Relaxed structures: Pbca HfO2(010) on Fd-3m Y2Ti2O7(100)

2 cells of HfO2(010) on 1 of Y2Ti2O7(100), with [101] along [011]; the film is strained by +0.1% and −3.3% in the plane and +1.6% along its normal. The learned potential PET-MAD placed the film on the substrate, for up to three pairs of terminations. DFT then relaxed up to 6 Å on each side of the interface, with the rest of the substrate held and the rest of the film rigid, and the same atoms of each slab alone.

The interface (32 Hf, 120 O, 16 Ti and 16 Y atoms), relaxed in r2SCAN+rVV10:
184
Lattice="7.1271 0 0 0 7.1271 0 0 0 56" pbc="T T F"
O 1.437 1.555 6.859
O 1.432 5.567 6.862
Y 1.88 3.56 7.784
Ti 1.342 7.125 7.773
O 6.942 0.001 8.905
O 0.252 3.563 9.113
O 2.249 1.294 9.188
O 2.248 5.834 9.191
O 3.549 3.562 9.604
Y 0.084 1.777 10.288
Y 0.085 5.354 10.286
Ti 3.37 1.833 10.465
Ti 3.372 5.287 10.463
O 3.602 0 11.237
O 5.123 2.097 11.423
O 5.124 5.031 11.422
O 0.037 -0.001 11.654
O 2.043 2.11 11.658
O 2.044 5.018 11.659
O 0.022 3.562 12.181
Y 5.338 0.001 12.794
Ti 5.426 3.565 12.769
Y 1.76 0 12.902
Ti 1.798 3.564 13.01
O 3.564 3.564 13.674
O 3.564 0 14.128
O 1.461 2.103 14.128
O 5.666 2.103 14.128
O 1.461 5.024 14.128
O 5.666 5.024 14.128
O 0 0 14.582
Ti 0 1.782 15.388
Y 3.564 1.782 15.388
Ti 0 5.345 15.388
Y 3.564 5.345 15.388
O 0 3.564 16.194
O 1.461 1.461 16.648
O 5.666 1.461 16.648
O 3.564 3.564 16.648
O 1.461 5.666 16.648
O 5.666 5.666 16.648
O 3.564 0 17.102
Ti 1.782 0 17.907
Ti 5.345 0 17.907
Y 1.782 3.564 17.907
Y 5.345 3.564 17.907
O 0 0 18.714
O 2.103 1.461 19.167
O 5.024 1.461 19.167
O 0 3.564 19.167
O 2.103 5.666 19.167
O 5.024 5.666 19.167
O 3.564 3.564 19.621
Y 0 1.782 20.427
Ti 3.564 1.782 20.427
Y 0 5.345 20.427
Ti 3.564 5.345 20.427
O 3.564 0 21.233
O 0 0 21.687
O 2.103 2.103 21.687
O 5.024 2.103 21.687
O 2.103 5.024 21.687
O 5.024 5.024 21.687
O 0 3.564 22.141
Ti 5.352 3.567 22.828
Y 5.308 0.004 22.901
Y 1.791 0.001 22.999
Ti 1.846 3.531 23.033
O 3.584 3.563 23.586
O 3.598 0.008 24.128
O 5.603 2.086 24.188
O 5.596 5.044 24.189
O 1.558 2.074 24.359
O 1.572 5.076 24.356
O 0.023 0.01 24.587
Ti 6.99 5.323 25.32
Ti 6.947 1.797 25.37
Y 3.604 5.344 25.513
Y 3.681 1.751 25.567
O 0.071 3.56 25.991
O 3.861 3.572 26.624
O 5.865 1.435 26.802
O 6.026 5.769 26.787
O 3.63 7.091 26.821
Y 5.744 3.649 27.811
Ti 5.078 6.999 28.171
O 4.861 5.335 29.036
O 6.556 0.29 29.248
O 3.73 0.388 29.435
O 0.192 3.652 29.395
O 1.719 5.773 29.428
O 4.997 2.568 29.547
Hf 0.047 5.499 30.433
Hf 6.747 2.053 30.547
Hf 3.334 5.744 30.505
Hf 3.561 1.882 30.766
O 1.619 1.938 31.412
O 3.35 3.845 31.481
O 5.271 5.538 31.608
O 6.946 0.256 31.682
O 6.925 3.732 31.937
O 3.378 0.175 31.989
O 5.177 1.933 32.017
O 1.571 5.537 31.962
Hf 1.681 3.655 32.917
Hf 5.067 3.904 32.932
Hf 5.319 0.027 32.989
Hf 1.477 0.3 32.954
O 3.393 2.845 33.84
O 0.732 2.003 33.884
O 4.299 5.545 33.926
O 6.996 6.445 33.957
O 2.511 0.21 34.727
O 5.198 1.091 34.738
O 6.081 3.777 34.701
O 1.64 4.649 34.698
Hf 3.513 1.848 35.671
Hf 6.837 2.092 35.672
Hf 7.076 5.412 35.671
Hf 3.273 5.656 35.672
O 7.015 0.175 36.619
O 1.598 2.026 36.62
O 3.452 3.739 36.619
O 5.162 5.59 36.62
O 3.443 0.168 37.072
O 5.153 2.017 37.071
O 7.007 3.731 37.072
O 1.59 5.581 37.071
Hf 5.333 0.103 38.019
Hf 1.529 0.343 38.021
Hf 1.769 3.666 38.019
Hf 5.093 3.907 38.021
O 6.968 1.113 38.964
O 2.535 1.983 38.968
O 3.404 4.677 38.964
O 6.098 5.546 38.968
O 4.315 0.201 39.785
O 5.185 2.893 39.789
O 0.751 3.764 39.785
O 1.622 6.457 39.789
Hf 3.552 1.885 40.735
Hf 6.876 2.128 40.732
Hf 7.115 5.448 40.735
Hf 3.313 5.691 40.732
O 6.935 0.237 41.682
O 1.662 1.948 41.682
O 3.371 3.801 41.682
O 5.226 5.511 41.682
O 3.382 0.245 42.134
O 5.235 1.958 42.134
O 6.945 3.809 42.134
O 1.671 5.522 42.134
Hf 5.295 0.068 43.082
Hf 1.492 0.308 43.081
Hf 1.732 3.632 43.082
Hf 5.055 3.872 43.081
O 0.723 1.999 44.035
O 3.422 2.864 44.036
O 4.286 5.562 44.035
O 6.986 6.428 44.036
O 2.527 0.227 44.854
O 5.213 1.103 44.854
O 6.09 3.79 44.854
O 1.65 4.667 44.854
Hf 3.557 1.833 45.811
Hf 6.82 2.133 45.811
Hf 7.12 5.397 45.811
Hf 3.256 5.697 45.811
O 6.953 0.177 46.691
O 1.6 1.964 46.692
O 3.389 3.741 46.691
O 5.163 5.528 46.692
O 3.502 0.169 47.267
O 5.156 2.08 47.266
O 7.066 3.732 47.267
O 1.592 5.644 47.266
Hf 5.478 0.054 48.122
Hf 1.478 0.492 48.124
Hf 1.915 3.618 48.122
Hf 5.041 4.056 48.124
O 6.946 0.907 49.13
O 2.325 1.963 49.135
O 3.383 4.471 49.13
O 5.889 5.527 49.135

The strained slab of Pbca HfO2(010) alone (32 Hf and 64 O atoms), relaxed in r2SCAN+rVV10:
96
Lattice="7.1271 0 0 0 7.1271 0 0 0 33.6" pbc="T T F"
O 4.14 0.172 7.077
O 5.151 2.725 7.077
O 0.576 3.735 7.077
O 1.588 6.288 7.077
Hf 3.681 1.829 8.055
Hf 6.809 2.265 8.055
Hf 0.118 5.392 8.055
Hf 3.245 5.829 8.055
O 6.921 0.293 8.927
O 1.709 1.942 8.927
O 3.357 3.857 8.927
O 5.273 5.505 8.927
O 3.368 0.179 9.494
O 5.159 1.952 9.494
O 6.931 3.743 9.494
O 1.595 5.515 9.494
Hf 5.323 0.049 10.371
Hf 1.464 0.343 10.37
Hf 1.759 3.612 10.371
Hf 5.028 3.907 10.37
O 0.728 2 11.326
O 3.416 2.875 11.325
O 4.292 5.564 11.326
O 6.98 6.438 11.325
O 2.486 0.209 12.151
O 5.189 1.07 12.151
O 6.05 3.773 12.151
O 1.626 4.634 12.151
Hf 3.503 1.846 13.095
Hf 6.828 2.09 13.096
Hf 7.067 5.41 13.095
Hf 3.264 5.654 13.096
O 7.006 0.173 14.043
O 1.589 2.024 14.044
O 3.442 3.737 14.043
O 5.153 5.587 14.044
O 3.434 0.166 14.496
O 5.144 2.015 14.495
O 6.998 3.729 14.496
O 1.58 5.579 14.495
Hf 5.323 0.101 15.443
Hf 1.52 0.341 15.445
Hf 1.76 3.664 15.443
Hf 5.084 3.904 15.445
O 6.958 1.111 16.388
O 2.525 1.98 16.393
O 3.395 4.675 16.388
O 6.089 5.544 16.393
O 4.305 0.198 17.209
O 5.176 2.891 17.213
O 0.742 3.762 17.209
O 1.612 6.455 17.213
Hf 3.543 1.882 18.159
Hf 6.867 2.126 18.156
Hf 7.106 5.446 18.159
Hf 3.304 5.689 18.156
O 6.926 0.235 19.106
O 1.653 1.945 19.106
O 3.362 3.798 19.106
O 5.216 5.509 19.106
O 3.372 0.243 19.558
O 5.226 1.956 19.558
O 6.936 3.807 19.558
O 1.662 5.519 19.558
Hf 5.286 0.066 20.506
Hf 1.482 0.306 20.505
Hf 1.722 3.629 20.506
Hf 5.046 3.87 20.505
O 0.713 1.997 21.459
O 3.413 2.862 21.46
O 4.277 5.56 21.459
O 6.977 6.425 21.46
O 2.517 0.224 22.278
O 5.204 1.101 22.278
O 6.081 3.788 22.278
O 1.64 4.665 22.278
Hf 3.547 1.831 23.235
Hf 6.811 2.131 23.235
Hf 7.111 5.394 23.235
Hf 3.247 5.694 23.235
O 6.943 0.175 24.115
O 1.591 1.962 24.116
O 3.38 3.738 24.115
O 5.154 5.526 24.116
O 3.493 0.166 24.692
O 5.146 2.078 24.69
O 7.057 3.73 24.692
O 1.583 5.641 24.69
Hf 5.469 0.052 25.546
Hf 1.468 0.49 25.548
Hf 1.905 3.616 25.546
Hf 5.032 4.054 25.548
O 6.937 0.905 26.555
O 2.316 1.961 26.559
O 3.373 4.469 26.555
O 5.88 5.524 26.559

The interface (32 Hf, 120 O, 16 Ti and 16 Y atoms), relaxed in r2SCAN+rVV10:
184
Lattice="7.1271 0 0 0 7.1271 0 0 0 56" pbc="T T F"
O 1.925 5.839 6.822
Y 2.168 3.989 8.075
Ti 1.789 7.102 8.076
O 2.769 1.557 8.561
O 0.155 0.417 8.687
O 0.303 3.689 8.984
O 4.84 6.044 9.124
O 2.008 5.826 9.354
O 3.584 3.689 9.713
Y 6.817 5.609 9.958
Ti 3.458 1.916 10.345
Y 7.096 2.03 10.354
Ti 3.726 5.542 10.396
O 3.562 0.151 11.26
O 5.071 2.2 11.334
O 2.003 2.161 11.382
O 7.112 0.076 11.509
O 5.132 5.122 11.581
O 2.234 5.06 11.73
O 7.118 3.546 12.146
Y 5.387 0.023 12.849
Ti 1.793 3.687 12.831
Y 1.768 7.095 12.791
Ti 5.38 3.6 12.857
O 3.564 3.564 13.636
O 3.564 0 14.089
O 1.461 2.103 14.089
O 5.666 2.103 14.089
O 1.461 5.024 14.089
O 5.666 5.024 14.089
O 0 0 14.543
Ti 0 1.782 15.349
Y 3.564 1.782 15.349
Ti 0 5.345 15.349
Y 3.564 5.345 15.349
O 0 3.564 16.155
O 1.461 1.461 16.609
O 5.666 1.461 16.609
O 3.564 3.564 16.609
O 1.461 5.666 16.609
O 5.666 5.666 16.609
O 3.564 0 17.063
Ti 1.782 0 17.869
Ti 5.345 0 17.869
Y 1.782 3.564 17.869
Y 5.345 3.564 17.869
O 0 0 18.675
O 2.103 1.461 19.129
O 5.024 1.461 19.129
O 0 3.564 19.129
O 2.103 5.666 19.129
O 5.024 5.666 19.129
O 3.564 3.564 19.583
Y 0 1.782 20.389
Ti 3.564 1.782 20.389
Y 0 5.345 20.389
Ti 3.564 5.345 20.389
O 3.564 0 21.195
O 0 0 21.649
O 2.103 2.103 21.649
O 5.024 2.103 21.649
O 2.103 5.024 21.649
O 5.024 5.024 21.649
O 0 3.564 22.103
Y 1.81 0.002 22.904
Y 5.326 0.038 22.921
Ti 5.351 3.436 22.926
Ti 1.796 3.531 22.866
O 3.549 3.577 23.622
O 1.528 2.058 24.117
O 5.665 2.084 24.122
O 3.563 7.087 24.169
O 1.504 5.022 24.33
O 5.591 5.019 24.294
O 7.116 7.061 24.515
Y 3.542 5.139 25.332
Ti 7.04 5.295 25.334
Ti 0.219 1.643 25.436
Y 3.461 1.676 25.625
O 0.07 3.547 25.988
O 1.473 1.226 26.558
O 5.713 1.336 26.654
O 3.977 3.539 26.719
O 3.748 6.804 26.854
O 6.337 5.726 27.154
Y 5.898 3.326 27.744
Ti 5.221 7.068 27.769
O 5.639 1.427 29.219
O 0.615 3.355 29.437
O 4.164 6.575 29.475
O 1.928 0.95 29.623
O 5.384 4.348 29.657
Hf 0.239 1.592 30.433
Hf 3.651 1.144 30.528
Hf 7.079 4.733 30.711
Hf 3.875 5.068 30.751
O 0.042 6.695 31.432
O 3.632 3.088 31.465
O 1.932 4.988 31.515
O 5.536 1.415 31.736
O 0.068 3.167 31.983
O 3.663 6.752 31.994
O 1.882 1.408 32.096
O 5.439 4.973 32.113
Hf 1.735 6.644 32.935
Hf 5.293 3.013 33.002
Hf 1.985 3.262 32.966
Hf 5.589 6.887 32.996
O 0.126 0.459 33.937
O 3.653 4.033 33.9
O 0.941 4.929 33.884
O 4.544 1.35 33.977
O 6.329 3.125 34.74
O 2.754 6.692 34.717
O 1.874 2.289 34.763
O 5.436 5.834 34.771
Hf 3.518 1.251 35.697
Hf 0.194 1.496 35.696
Hf 7.082 4.815 35.697
Hf 3.758 5.059 35.696
O 5.407 1.318 36.644
O 3.696 3.169 36.644
O 1.843 4.881 36.644
O 0.133 6.732 36.644
O 1.834 1.326 37.096
O 0.125 3.176 37.097
O 5.398 4.89 37.096
O 3.688 6.739 37.097
Hf 5.338 3.001 38.045
Hf 2.014 3.241 38.043
Hf 1.774 6.564 38.045
Hf 5.577 6.804 38.043
O 6.343 1.361 38.993
O 3.649 2.23 38.989
O 2.779 4.925 38.993
O 0.085 5.794 38.989
O 1.866 0.45 39.813
O 0.996 3.143 39.81
O 5.43 4.014 39.813
O 4.559 6.707 39.81
Hf 3.558 1.216 40.757
Hf 0.233 1.459 40.76
Hf 7.121 4.779 40.757
Hf 3.797 5.023 40.76
O 5.47 1.396 41.707
O 3.616 3.107 41.707
O 1.907 4.96 41.707
O 0.052 6.67 41.707
O 1.916 1.386 42.159
O 0.063 3.098 42.159
O 5.479 4.949 42.159
O 3.626 6.662 42.159
Hf 5.3 3.035 43.105
Hf 1.976 3.276 43.107
Hf 1.736 6.599 43.105
Hf 5.54 6.839 43.107
O 0.103 0.48 44.061
O 4.531 1.345 44.06
O 3.667 4.043 44.061
O 0.967 4.908 44.06
O 1.894 2.24 44.879
O 6.335 3.117 44.878
O 5.458 5.804 44.879
O 2.771 6.681 44.878
Hf 3.501 1.21 45.836
Hf 0.238 1.511 45.835
Hf 7.064 4.774 45.836
Hf 3.802 5.074 45.835
O 5.408 1.379 46.716
O 3.634 3.167 46.716
O 1.845 4.943 46.716
O 0.07 6.73 46.716
O 1.837 1.264 47.291
O 0.184 3.175 47.292
O 5.401 4.827 47.291
O 3.747 6.739 47.292
Hf 5.286 2.851 48.149
Hf 2.16 3.289 48.147
Hf 1.723 6.415 48.149
Hf 5.723 6.853 48.147
O 6.134 1.381 49.159
O 3.627 2.436 49.155
O 2.57 4.944 49.159
O 0.064 6 49.155
